Relaxed structures from a DFT study of Zn at the coincidence interface of Rh(111) with β-Si3N4(0001)

They can include metastable forms and reference structures, such as a clean host or a free molecule. Learned potentials proposed many of the starting structures, and made any amorphous part.

A periodic cell (N96Rh124Si72Zn), relaxed in r2SCAN with the first 67 atoms held:
293
Lattice="13.4368 0 0 -6.7184 11.6366 0 0 0 22.7301" pbc="T T T"
Rh 10.272 2.327 1.402
Rh 6.217 4.758 1.366
Rh -0.51 6.887 1.366
Rh 3.595 9.337 1.402
Rh -5.709 11.634 1.366
Rh -0.433 11.614 1.402
Rh -0.466 2.345 1.535
Rh 4.921 2.306 1.535
Rh 8.904 4.659 1.485
Rh 2.261 6.991 1.535
Rh -1.768 9.264 1.485
Rh 6.298 9.356 1.485
Rh 11.728 0.051 1.618
Rh 7.529 2.377 1.618
Rh 0.896 9.215 1.618
Rh 3.647 0.031 1.661
Rh 8.957 0.002 1.681
Rh 2.267 2.318 1.717
Rh -1.8 4.586 1.661
Rh 0.871 4.637 1.717
Rh 3.578 4.687 1.717
Rh -3.114 6.835 1.651
Rh 4.869 7.025 1.661
Rh 7.474 7.039 1.651
Rh -4.362 9.404 1.651
N 11.208 1.064 20.898
N 2.041 1.397 20.892
N 6.912 1.42 20.898
N 4.489 4.951 20.892
N 0.186 5.294 20.892
N 8.804 5.269 20.897
N -2.246 8.872 20.897
N 6.876 9.138 20.897
N 2.033 9.158 20.898
Si 5.164 1.6 20.961
Si -1.199 2.488 20.961
Si 9.484 3.67 20.998
Si -1.53 5.523 21.014
Si 5.545 6.323 21.014
Si 2.751 7.554 20.961
Si 5.152 9.348 20.998
Si -1.201 10.26 20.998
Si -4.018 11.432 21.014
N -2.229 3.908 21.07
N 4.496 7.736 21.07
N -2.269 11.634 21.07
N 2.239 3.881 22.198
N 8.957 0.002 22.286
Si 10.708 0.246 22.33
Si 7.87 1.396 22.33
Si 1.521 2.25 22.301
N -0.155 2.424 22.279
N 4.697 2.535 22.279
Si 4.01 4.075 22.301
Si 1.185 5.318 22.301
N 2.175 6.682 22.279
N -4.48 7.76 22.282
Si 1.574 10 22.33
N 9.006 2.753 22.417
Si 8.342 6.039 22.371
N 6.59 6.101 22.415
N -1.86 6.539 22.415
Si -2.683 8.087 22.371
Si 7.775 9.152 22.371
N 4.597 10.22 22.417
N -0.169 10.305 22.417
N -4.733 10.638 22.415
Rh 6.285 1.532 3.691
Rh 11.617 1.553 3.688
Rh 8.925 6.186 3.75
Rh -3.102 8.518 3.749
Rh 2.251 8.558 3.691
Rh 7.609 8.574 3.75
Rh 0.88 1.532 3.759
Rh 3.63 1.556 3.82
Rh 8.955 1.564 3.798
Rh -0.47 3.836 3.825
Rh 4.95 3.879 3.761
Rh 7.603 3.887 3.807
Rh 10.295 3.857 3.803
Rh -1.778 6.19 3.798
Rh 0.883 6.228 3.758
Rh 3.555 6.247 3.823
Rh 6.247 6.202 3.8
Rh -0.449 8.522 3.808
Rh 4.909 8.553 3.796
Rh -4.473 10.883 3.8
Rh -1.77 10.868 3.803
Rh 0.884 10.854 3.798
Rh 3.593 10.859 3.803
Rh 6.281 10.867 3.811
Rh 2.239 3.878 3.881
Rh 2.224 0.783 5.941
Rh -0.437 5.441 5.942
Rh 4.928 5.416 5.943
Rh 8.955 7.759 5.884
Rh 4.949 0.79 5.987
Rh 7.62 0.789 5.956
Rh 10.307 0.765 5.958
Rh 12.974 0.782 5.979
Rh 0.876 3.107 6.024
Rh 3.588 3.085 6.024
Rh 6.273 3.089 5.981
Rh 8.965 3.113 5.994
Rh 11.643 3.077 5.991
Rh 2.25 5.445 6.021
Rh 7.605 5.427 5.967
Rh 10.291 5.432 5.964
Rh -1.786 7.753 5.967
Rh 0.903 7.767 5.981
Rh 3.562 7.772 5.988
Rh 6.274 7.767 5.961
Rh -5.822 10.093 5.971
Rh -3.133 10.078 5.965
Rh -0.461 10.086 5.995
Rh 2.222 10.083 5.957
Rh 4.929 10.075 5.996
Rh 0.873 0.009 8.137
Rh 3.552 0.029 8.099
Rh 8.958 -0.001 8.133
Rh 6.272 4.628 8.138
Rh -1.751 4.665 8.104
Rh 4.916 6.942 8.1
Rh -3.178 7.001 8.132
Rh -0.432 6.996 8.137
Rh 7.65 7.007 8.128
Rh -4.478 9.264 8.133
Rh 6.271 0.043 8.157
Rh 2.228 2.32 8.166
Rh 10.337 2.306 8.16
Rh 7.648 2.369 8.193
Rh 3.593 4.649 8.163
Rh 0.895 4.667 8.164
Rh 8.989 4.672 8.178
Rh -1.826 9.327 8.177
Rh 0.837 9.314 8.195
Rh 3.544 9.286 8.159
Rh 6.269 9.272 8.178
Rh 4.947 11.585 8.193
Rh -0.426 2.325 8.279
Rh 4.916 2.344 8.28
Rh 2.226 6.963 8.277
Rh 6.334 6.202 10.179
Rh -1.824 6.263 10.181
Rh -4.513 10.809 10.178
Rh 9.004 1.551 10.324
Rh 10.466 3.84 10.296
Zn 2.24 3.875 10.326
Rh 4.813 8.408 10.297
Rh 3.562 10.817 10.327
Rh 0.872 10.898 10.324
Rh -1.841 11.017 10.296
Rh 11.642 1.409 10.366
Rh 6.396 1.621 10.37
Rh 2.115 8.6 10.368
Rh 0.911 1.464 10.506
Rh 3.525 1.711 10.519
Rh -0.278 3.846 10.522
Rh 4.994 3.934 10.505
Rh 7.693 3.912 10.462
Rh 3.471 6.071 10.523
Rh 0.812 6.23 10.5
Rh 8.989 6.214 10.46
Rh 7.6 8.497 10.47
Rh -3.16 8.558 10.47
Rh -0.52 8.584 10.457
Rh 6.261 10.773 10.457
N 2.086 1.368 12.272
Si 9.311 3.691 12.33
N 4.485 4.999 12.27
N 0.143 5.262 12.27
N 8.637 5.277 12.286
Si -1.581 5.552 12.312
Si 5.6 6.346 12.31
N -2.172 8.718 12.288
N 6.971 9.273 12.288
Si 5.26 9.484 12.329
Si -1.135 10.095 12.33
Si -4.021 11.367 12.312
N 11.235 1.21 12.391
N 6.769 1.363 12.392
Si 5.078 1.561 12.366
Si -1.186 2.576 12.367
N 11.079 3.945 12.384
Si 2.826 7.495 12.367
N 4.597 7.824 12.383
N 2.152 9.059 12.391
N -2.24 11.498 12.383
N 8.958 -0.001 13.616
N 2.239 3.877 13.592
Si 10.698 0.243 13.677
Si 7.876 1.385 13.677
Si 1.562 2.277 13.676
Si 3.962 4.091 13.675
Si 1.191 5.263 13.675
Si 8.232 6.166 13.71
N 8.957 7.756 13.665
Si -2.74 7.923 13.712
Si 7.943 9.179 13.713
Si 1.58 10.007 13.677
N -0.171 2.505 13.771
N 4.632 2.477 13.77
N 8.876 2.828 13.755
N -2.033 6.347 13.781
N 6.514 6.341 13.78
N 2.255 6.651 13.77
N -0.17 10.15 13.754
N 4.731 10.292 13.754
N -4.482 10.579 13.782
N 2.01 1.417 15.149
N 4.485 4.91 15.148
N 0.222 5.307 15.149
N 4.49 -0.001 15.154
N 11.198 1.043 15.168
N 6.934 1.419 15.169
Si 5.192 1.613 15.185
Si -1.199 2.453 15.185
Si 9.434 3.685 15.177
N 11.191 3.868 15.154
N 8.724 5.296 15.161
Si -1.53 5.476 15.193
Si 5.507 6.343 15.192
Si 2.723 7.568 15.184
N 4.472 7.767 15.153
N -2.232 8.786 15.162
N 2.022 9.174 15.168
N 6.942 9.189 15.162
Si 5.192 9.38 15.177
Si -1.191 10.206 15.176
Si -3.979 11.452 15.193
N 8.957 0 16.591
Si 10.704 0.192 16.599
Si 7.917 1.416 16.599
Si 1.53 2.268 16.594
N -0.22 2.442 16.621
N 4.713 2.467 16.621
N 8.94 2.85 16.626
N 2.239 3.879 16.58
Si 3.988 4.071 16.593
Si 1.198 5.298 16.594
Si 8.248 6.148 16.606
N -2.005 6.341 16.632
N 6.493 6.323 16.631
N 2.224 6.727 16.621
N -4.479 7.758 16.603
Si -2.731 7.948 16.607
Si 7.918 9.177 16.607
Si 1.533 10.028 16.598
N -0.221 10.197 16.625
N 4.716 10.226 16.625
N -4.49 10.608 16.633
N 11.211 1.027 18.045
N 2.001 1.409 18.04
N 6.941 1.44 18.046
N 4.497 4.909 18.039
N 0.218 5.321 18.04
N 8.722 5.29 18.049
N -2.224 8.789 18.049
N 2 9.172 18.046
N 6.937 9.196 18.049
N 4.477 -0.001 18.086
Si 5.188 1.609 18.062
Si -1.202 2.461 18.062
Si 9.45 3.688 18.074
N -2.241 3.881 18.086
Si -1.534 5.493 18.085
Si 5.523 6.34 18.085
Si 2.731 7.568 18.062
N 4.48 7.758 18.085
Si 5.185 9.367 18.074
Si -1.201 10.22 18.073
Si -3.991 11.442 18.085
N 8.957 0.001 19.509
Si 10.706 0.184 19.481
Si 7.925 1.425 19.481
Si 1.524 2.269 19.476
N -0.226 2.452 19.494
N 4.708 2.46 19.494
N 8.962 2.844 19.524
N 2.239 3.88 19.49
Si 3.992 4.067 19.476
Si 1.2 5.305 19.476
Si 8.258 6.146 19.492
N 6.508 6.319 19.532
N -2.008 6.358 19.532
N 2.234 6.728 19.494
N -4.48 7.759 19.512
Si -2.733 7.96 19.493
Si 7.909 9.171 19.493
Si 1.523 10.032 19.48
N -0.225 10.22 19.524
N 4.698 10.213 19.523
N -4.503 10.6 19.533

A periodic cell (N96Rh124Si72Zn), relaxed in r2SCAN with the first 67 atoms held:
293
Lattice="13.4368 0 0 -6.7184 11.6366 0 0 0 22.7301" pbc="T T T"
Rh 10.272 2.327 1.402
Rh 6.217 4.758 1.366
Rh -0.51 6.887 1.366
Rh 3.595 9.337 1.402
Rh -5.709 11.634 1.366
Rh -0.433 11.614 1.402
Rh -0.466 2.345 1.535
Rh 4.921 2.306 1.535
Rh 8.904 4.659 1.485
Rh 2.261 6.991 1.535
Rh -1.768 9.264 1.485
Rh 6.298 9.356 1.485
Rh 11.728 0.051 1.618
Rh 7.529 2.377 1.618
Rh 0.896 9.215 1.618
Rh 3.647 0.031 1.661
Rh 8.957 0.002 1.681
Rh 2.267 2.318 1.717
Rh -1.8 4.586 1.661
Rh 0.871 4.637 1.717
Rh 3.578 4.687 1.717
Rh -3.114 6.835 1.651
Rh 4.869 7.025 1.661
Rh 7.474 7.039 1.651
Rh -4.362 9.404 1.651
N 11.208 1.064 20.898
N 2.041 1.397 20.892
N 6.912 1.42 20.898
N 4.489 4.951 20.892
N 0.186 5.294 20.892
N 8.804 5.269 20.897
N -2.246 8.872 20.897
N 6.876 9.138 20.897
N 2.033 9.158 20.898
Si 5.164 1.6 20.961
Si -1.199 2.488 20.961
Si 9.484 3.67 20.998
Si -1.53 5.523 21.014
Si 5.545 6.323 21.014
Si 2.751 7.554 20.961
Si 5.152 9.348 20.998
Si -1.201 10.26 20.998
Si -4.018 11.432 21.014
N -2.229 3.908 21.07
N 4.496 7.736 21.07
N -2.269 11.634 21.07
N 2.239 3.881 22.198
N 8.957 0.002 22.286
Si 10.708 0.246 22.33
Si 7.87 1.396 22.33
Si 1.521 2.25 22.301
N -0.155 2.424 22.279
N 4.697 2.535 22.279
Si 4.01 4.075 22.301
Si 1.185 5.318 22.301
N 2.175 6.682 22.279
N -4.48 7.76 22.282
Si 1.574 10 22.33
N 9.006 2.753 22.417
Si 8.342 6.039 22.371
N 6.59 6.101 22.415
N -1.86 6.539 22.415
Si -2.683 8.087 22.371
Si 7.775 9.152 22.371
N 4.597 10.22 22.417
N -0.169 10.305 22.417
N -4.733 10.638 22.415
Rh 6.288 1.532 3.689
Rh 11.62 1.549 3.692
Rh -3.101 8.518 3.749
Rh 2.256 8.557 3.686
Rh 0.885 1.533 3.764
Rh 3.636 1.55 3.826
Rh 8.957 1.564 3.795
Rh -0.467 3.838 3.826
Rh 4.953 3.88 3.762
Rh 7.608 3.887 3.809
Rh 10.299 3.859 3.803
Rh -1.781 6.191 3.791
Rh 0.886 6.226 3.768
Rh 3.564 6.245 3.826
Rh 6.257 6.203 3.795
Rh 8.928 6.185 3.752
Rh -0.452 8.519 3.798
Rh 4.914 8.55 3.797
Rh 7.612 8.571 3.752
Rh -4.471 10.876 3.793
Rh -1.769 10.863 3.796
Rh 0.888 10.853 3.8
Rh 3.596 10.855 3.799
Rh 6.288 10.865 3.805
Rh 2.243 3.875 3.874
Rh 10.322 0.771 5.942
Rh -4.475 7.759 5.884
Rh 2.225 0.788 5.95
Rh 4.95 0.79 5.965
Rh 7.625 0.787 5.956
Rh 12.977 0.779 5.98
Rh 0.878 3.104 6.015
Rh 3.595 3.083 6.016
Rh 6.281 3.085 5.987
Rh 8.968 3.11 5.997
Rh 11.646 3.078 5.993
Rh -0.427 5.434 5.951
Rh 2.256 5.444 6.008
Rh 4.927 5.408 5.954
Rh 7.608 5.426 5.966
Rh 10.298 5.431 5.967
Rh -1.779 7.752 5.965
Rh 0.909 7.758 5.954
Rh 3.568 7.774 5.988
Rh 6.279 7.763 5.962
Rh -5.815 10.094 5.971
Rh -3.125 10.08 5.966
Rh -0.455 10.088 5.99
Rh 2.226 10.083 5.958
Rh 4.934 10.075 5.99
Rh 0.88 0.01 8.134
Rh 3.567 0.029 8.1
Rh 6.279 0.045 8.136
Rh 8.968 0.001 8.13
Rh 6.279 4.627 8.137
Rh -1.744 4.668 8.1
Rh 4.925 6.941 8.097
Rh -3.164 7.004 8.134
Rh -0.419 6.998 8.131
Rh 7.659 7.003 8.132
Rh -4.468 9.262 8.134
Rh 2.237 2.321 8.167
Rh 10.346 2.303 8.157
Rh 7.661 2.365 8.21
Rh 3.594 4.643 8.158
Rh 0.907 4.67 8.165
Rh 8.998 4.671 8.181
Rh -1.804 9.338 8.188
Rh 0.855 9.307 8.153
Rh 3.549 9.291 8.16
Rh 6.274 9.27 8.179
Rh 4.95 11.584 8.19
Rh -0.419 2.324 8.273
Rh 4.932 2.335 8.277
Rh 2.231 6.969 8.267
Rh 6.342 6.199 10.186
Rh -1.806 6.276 10.188
Rh -4.506 10.805 10.182
Rh 9.033 1.568 10.329
Rh 2.248 3.871 10.296
Rh 10.482 3.854 10.296
Rh 4.821 8.403 10.293
Rh 2.135 8.628 10.344
Rh 3.597 10.812 10.326
Zn 0.9 10.913 10.31
Rh -1.813 11.001 10.305
Rh 11.657 1.407 10.361
Rh 6.426 1.605 10.367
Rh -0.497 8.607 10.441
Rh 0.948 1.474 10.505
Rh 3.567 1.694 10.501
Rh -0.288 3.831 10.521
Rh 4.986 3.938 10.518
Rh 7.696 3.913 10.472
Rh 3.488 6.088 10.508
Rh 0.822 6.223 10.514
Rh 8.998 6.212 10.457
Rh 7.601 8.499 10.47
Rh -3.146 8.559 10.463
Rh 6.29 10.781 10.451
N 2.068 1.365 12.283
Si 9.306 3.687 12.331
N 4.483 4.992 12.277
N 0.135 5.273 12.277
N 8.62 5.27 12.28
Si -1.589 5.559 12.319
Si 5.585 6.346 12.312
N -2.227 8.71 12.31
N 6.957 9.276 12.286
Si 5.245 9.484 12.325
Si -4.036 11.371 12.317
N 11.213 1.216 12.386
N 6.758 1.402 12.403
Si 5.072 1.564 12.37
Si -1.202 2.581 12.368
N 11.07 3.951 12.385
Si 2.805 7.5 12.357
N 4.579 7.823 12.378
N 2.129 9.061 12.381
Si -1.196 10.069 12.351
N -2.254 11.503 12.387
N 2.226 3.878 13.588
N 2.222 11.635 13.608
Si 10.684 0.243 13.673
Si 7.864 1.39 13.681
Si 1.548 2.277 13.678
Si 3.951 4.089 13.679
Si 1.182 5.268 13.677
Si 8.213 6.158 13.709
N 8.932 7.748 13.674
Si -2.77 7.914 13.73
Si 7.928 9.178 13.713
Si 1.563 10.005 13.674
N -0.19 10.148 13.746
N -0.186 2.504 13.77
N 4.613 2.474 13.775
N 8.873 2.827 13.759
N -2.05 6.344 13.79
N 6.498 6.341 13.781
N 2.246 6.655 13.765
N 4.718 10.293 13.752
N -4.493 10.575 13.785
N 11.186 1.041 15.166
N 1.998 1.416 15.151
N 6.923 1.419 15.173
Si 5.181 1.613 15.187
Si -1.21 2.451 15.186
Si 9.427 3.684 15.179
N 11.182 3.867 15.159
N 4.473 4.91 15.151
N 0.214 5.309 15.151
N 8.712 5.292 15.161
Si -1.538 5.474 15.198
Si 5.494 6.343 15.194
Si 2.714 7.569 15.181
N 4.462 7.769 15.153
N -2.245 8.784 15.169
N 2.009 9.174 15.164
N 6.93 9.191 15.164
Si 5.181 9.382 15.176
Si -1.204 10.205 15.179
Si -3.99 11.451 15.194
N -2.239 11.634 15.157
N 8.949 0 16.59
Si 10.695 0.192 16.599
Si 7.91 1.416 16.6
Si 1.522 2.267 16.595
N -0.229 2.441 16.621
N 4.704 2.467 16.624
N 8.934 2.849 16.628
N 2.231 3.878 16.58
Si 3.98 4.07 16.596
Si 1.192 5.298 16.594
Si 8.239 6.147 16.605
N -2.013 6.34 16.637
N 6.485 6.323 16.631
N 2.217 6.728 16.619
N 8.949 7.756 16.607
Si -2.739 7.946 16.614
Si 7.91 9.177 16.607
Si 1.525 10.028 16.597
N -0.229 10.195 16.624
N 4.707 10.226 16.625
N -4.498 10.608 16.635
N 11.206 1.026 18.045
N 1.996 1.409 18.04
N 6.936 1.439 18.048
N 4.492 4.909 18.04
N 0.214 5.321 18.041
N 8.716 5.289 18.048
N 1.996 9.172 18.043
Si 5.183 1.609 18.064
Si -1.207 2.46 18.063
Si 9.445 3.687 18.074
N 11.192 3.881 18.088
Si -1.538 5.492 18.088
Si 5.517 6.34 18.086
Si 2.726 7.568 18.06
N 4.475 7.758 18.085
N -2.229 8.789 18.053
N 6.931 9.196 18.051
Si 5.18 9.367 18.074
Si -1.205 10.22 18.075
Si -3.996 11.442 18.086
N -2.247 11.635 18.087
N 8.955 0.001 19.508
Si 10.704 0.184 19.481
Si 7.923 1.424 19.481
Si 1.521 2.268 19.476
N -0.228 2.452 19.493
N 4.705 2.459 19.495
N 8.959 2.844 19.525
N 2.236 3.88 19.489
Si 3.989 4.066 19.477
Si 1.199 5.305 19.476
Si 8.255 6.145 19.492
N 6.505 6.319 19.531
N -2.011 6.358 19.534
N 2.232 6.729 19.494
N 8.954 7.759 19.514
Si -2.736 7.959 19.495
Si 7.907 9.171 19.492
Si 1.521 10.031 19.48
N -0.227 10.22 19.523
N 4.696 10.212 19.524
N -4.505 10.6 19.533

A periodic cell (N96Rh124Si72Zn), relaxed in r2SCAN with the first 67 atoms held:
293
Lattice="13.4368 0 0 -6.7184 11.6366 0 0 0 22.7301" pbc="T T T"
Rh 10.272 2.327 1.402
Rh 6.217 4.758 1.366
Rh -0.51 6.887 1.366
Rh 3.595 9.337 1.402
Rh -5.709 11.634 1.366
Rh -0.433 11.614 1.402
Rh -0.466 2.345 1.535
Rh 4.921 2.306 1.535
Rh 8.904 4.659 1.485
Rh 2.261 6.991 1.535
Rh -1.768 9.264 1.485
Rh 6.298 9.356 1.485
Rh 11.728 0.051 1.618
Rh 7.529 2.377 1.618
Rh 0.896 9.215 1.618
Rh 3.647 0.031 1.661
Rh 8.957 0.002 1.681
Rh 2.267 2.318 1.717
Rh -1.8 4.586 1.661
Rh 0.871 4.637 1.717
Rh 3.578 4.687 1.717
Rh -3.114 6.835 1.651
Rh 4.869 7.025 1.661
Rh 7.474 7.039 1.651
Rh -4.362 9.404 1.651
N 11.208 1.064 20.898
N 2.041 1.397 20.892
N 6.912 1.42 20.898
N 4.489 4.951 20.892
N 0.186 5.294 20.892
N 8.804 5.269 20.897
N -2.246 8.872 20.897
N 6.876 9.138 20.897
N 2.033 9.158 20.898
Si 5.164 1.6 20.961
Si -1.199 2.488 20.961
Si 9.484 3.67 20.998
Si -1.53 5.523 21.014
Si 5.545 6.323 21.014
Si 2.751 7.554 20.961
Si 5.152 9.348 20.998
Si -1.201 10.26 20.998
Si -4.018 11.432 21.014
N -2.229 3.908 21.07
N 4.496 7.736 21.07
N -2.269 11.634 21.07
N 2.239 3.881 22.198
N 8.957 0.002 22.286
Si 10.708 0.246 22.33
Si 7.87 1.396 22.33
Si 1.521 2.25 22.301
N -0.155 2.424 22.279
N 4.697 2.535 22.279
Si 4.01 4.075 22.301
Si 1.185 5.318 22.301
N 2.175 6.682 22.279
N -4.48 7.76 22.282
Si 1.574 10 22.33
N 9.006 2.753 22.417
Si 8.342 6.039 22.371
N 6.59 6.101 22.415
N -1.86 6.539 22.415
Si -2.683 8.087 22.371
Si 7.775 9.152 22.371
N 4.597 10.22 22.417
N -0.169 10.305 22.417
N -4.733 10.638 22.415
Rh 6.278 1.536 3.688
Rh 11.623 1.556 3.686
Rh 8.926 6.186 3.749
Rh -3.103 8.52 3.749
Rh 2.251 8.551 3.689
Rh 7.608 8.572 3.75
Rh 0.881 1.532 3.762
Rh 3.628 1.554 3.823
Rh 8.955 1.56 3.804
Rh -0.471 3.84 3.826
Rh 4.95 3.88 3.763
Rh 7.606 3.885 3.812
Rh 10.295 3.857 3.808
Rh -1.782 6.194 3.792
Rh 0.882 6.228 3.759
Rh 3.559 6.247 3.825
Rh 6.254 6.203 3.793
Rh -0.45 8.525 3.812
Rh 4.909 8.553 3.801
Rh -4.474 10.878 3.791
Rh -1.771 10.868 3.808
Rh 0.887 10.858 3.805
Rh 3.589 10.86 3.809
Rh 6.279 10.865 3.813
Rh 2.239 3.877 3.875
Rh 2.222 0.791 5.943
Rh -0.427 5.438 5.944
Rh 4.92 5.409 5.944
Rh 8.956 7.758 5.883
Rh 4.952 0.787 5.99
Rh 7.615 0.791 5.957
Rh 10.312 0.766 5.959
Rh 12.969 0.781 5.982
Rh 0.871 3.105 6.013
Rh 3.593 3.083 6.013
Rh 6.277 3.085 5.986
Rh 8.967 3.104 6.007
Rh 11.639 3.076 5.994
Rh 7.606 5.424 5.966
Rh 10.293 5.431 5.966
Rh 2.251 5.45 6.009
Rh -1.784 7.755 5.967
Rh 0.906 7.773 5.984
Rh 3.563 7.776 5.992
Rh 6.272 7.765 5.963
Rh -5.825 10.094 5.97
Rh -3.132 10.08 5.966
Rh -0.454 10.093 6.006
Rh 2.222 10.08 5.959
Rh 4.921 10.078 6.006
Rh 0.885 0.009 8.129
Rh 3.537 0.028 8.095
Zn 8.957 -0.001 8.13
Rh 6.266 4.64 8.134
Rh -1.746 4.68 8.1
Rh 4.926 6.931 8.097
Rh -3.176 7.006 8.134
Rh -0.439 6.987 8.132
Rh 7.652 7.005 8.129
Rh -4.482 9.263 8.135
Rh 6.269 0.048 8.166
Rh 2.229 2.328 8.164
Rh 10.341 2.304 8.169
Rh 7.645 2.377 8.207
Rh 3.584 4.646 8.157
Rh 0.903 4.663 8.159
Rh 8.994 4.671 8.188
Rh -1.826 9.335 8.187
Rh 0.832 9.311 8.208
Rh 3.543 9.286 8.166
Rh 6.263 9.27 8.188
Rh 4.952 11.585 8.205
Rh -0.428 2.321 8.27
Rh 4.921 2.343 8.271
Rh 2.226 6.967 8.268
Rh 6.341 6.199 10.187
Rh -1.824 6.271 10.189
Rh -4.52 10.806 10.186
Rh 9.005 1.532 10.331
Rh 2.242 3.877 10.295
Rh 10.471 3.85 10.296
Rh 4.82 8.403 10.296
Rh 3.543 10.827 10.331
Rh 0.888 10.911 10.328
Rh -1.851 11.017 10.294
Rh 11.641 1.407 10.361
Rh 6.399 1.623 10.364
Rh 2.113 8.604 10.36
Rh 0.932 1.469 10.512
Rh 3.549 1.704 10.513
Rh -0.297 3.828 10.512
Rh 4.98 3.948 10.51
Rh 7.688 3.924 10.469
Rh 3.467 6.099 10.516
Rh 0.807 6.211 10.505
Rh 8.993 6.209 10.458
Rh 7.592 8.499 10.472
Rh -3.156 8.566 10.469
Rh -0.524 8.575 10.457
Rh 6.271 10.777 10.451
N 2.08 1.363 12.28
Si 9.312 3.685 12.324
N 4.492 4.997 12.276
N 0.142 5.27 12.277
N 8.629 5.269 12.282
Si -1.581 5.552 12.317
Si 5.599 6.349 12.315
N -2.166 8.717 12.289
N 6.968 9.277 12.289
Si 5.257 9.487 12.323
Si -1.131 10.097 12.324
Si -4.019 11.367 12.317
N 11.231 1.21 12.387
N 6.772 1.362 12.388
Si 5.081 1.556 12.367
Si -1.191 2.577 12.367
N 11.079 3.945 12.384
Si 2.828 7.5 12.367
N 4.596 7.826 12.384
N 2.151 9.062 12.386
N -2.239 11.498 12.383
N 8.958 -0.001 13.611
N 2.239 3.878 13.585
Si 10.698 0.243 13.676
Si 7.876 1.384 13.677
Si 1.559 2.276 13.677
Si 3.965 4.09 13.675
Si 1.192 5.267 13.675
Si 8.231 6.164 13.707
N 8.957 7.754 13.659
Si -2.74 7.923 13.711
Si 7.943 9.178 13.712
Si 1.58 10.007 13.675
N -0.174 2.505 13.769
N 4.635 2.475 13.768
N 8.877 2.826 13.752
N -2.037 6.346 13.784
N 6.514 6.346 13.782
N 2.256 6.654 13.768
N -0.169 10.152 13.751
N 4.73 10.293 13.751
N -4.479 10.575 13.785
N 4.485 4.91 15.149
N 0.222 5.308 15.149
N 4.491 -0.001 15.154
N 11.198 1.042 15.168
N 2.009 1.417 15.15
N 6.934 1.418 15.168
Si 5.193 1.613 15.185
Si -1.2 2.453 15.185
Si 9.434 3.684 15.174
N 11.19 3.868 15.155
N 8.723 5.295 15.159
Si -1.53 5.475 15.194
Si 5.506 6.344 15.193
Si 2.724 7.569 15.184
N 4.473 7.768 15.154
N -2.231 8.786 15.161
N 2.022 9.175 15.167
N 6.942 9.189 15.162
Si 5.193 9.381 15.174
Si -1.191 10.206 15.174
Si -3.978 11.452 15.194
N 8.957 0 16.589
Si 10.704 0.192 16.598
Si 7.918 1.416 16.598
Si 1.53 2.268 16.594
N -0.221 2.442 16.621
N 4.713 2.467 16.621
N 8.94 2.85 16.624
N 2.239 3.879 16.578
Si 3.988 4.07 16.594
Si 1.198 5.298 16.594
Si 8.247 6.148 16.604
N -2.005 6.341 16.633
N 6.493 6.323 16.632
N 2.224 6.728 16.621
N -4.479 7.758 16.602
Si -2.731 7.948 16.606
Si 7.918 9.177 16.606
Si 1.532 10.028 16.597
N -0.221 10.196 16.623
N 4.716 10.226 16.623
N -4.49 10.608 16.634
N 11.211 1.027 18.045
N 2.001 1.409 18.04
N 6.942 1.439 18.045
N 4.497 4.909 18.039
N 0.218 5.321 18.04
N 8.722 5.29 18.048
N -2.224 8.789 18.049
N 2.001 9.172 18.045
N 6.937 9.196 18.049
N 4.477 -0.001 18.086
Si 5.188 1.609 18.062
Si -1.202 2.461 18.062
Si 9.45 3.688 18.073
N -2.241 3.881 18.086
Si -1.534 5.493 18.086
Si 5.523 6.34 18.085
Si 2.731 7.569 18.062
N 4.48 7.758 18.085
Si 5.186 9.367 18.073
Si -1.2 10.22 18.072
Si -3.991 11.442 18.086
N 8.957 0.001 19.508
Si 10.706 0.184 19.48
Si 7.925 1.425 19.481
Si 1.523 2.269 19.476
N -0.226 2.452 19.494
N 4.708 2.46 19.494
N 8.961 2.845 19.523
N 2.239 3.88 19.49
Si 3.992 4.066 19.476
Si 1.201 5.305 19.476
Si 8.258 6.145 19.492
N 6.508 6.319 19.532
N -2.008 6.358 19.532
N 2.234 6.729 19.494
N -4.48 7.759 19.513
Si -2.733 7.96 19.492
Si 7.909 9.171 19.493
Si 1.523 10.032 19.48
N -0.226 10.22 19.523
N 4.699 10.213 19.523
N -4.503 10.6 19.533
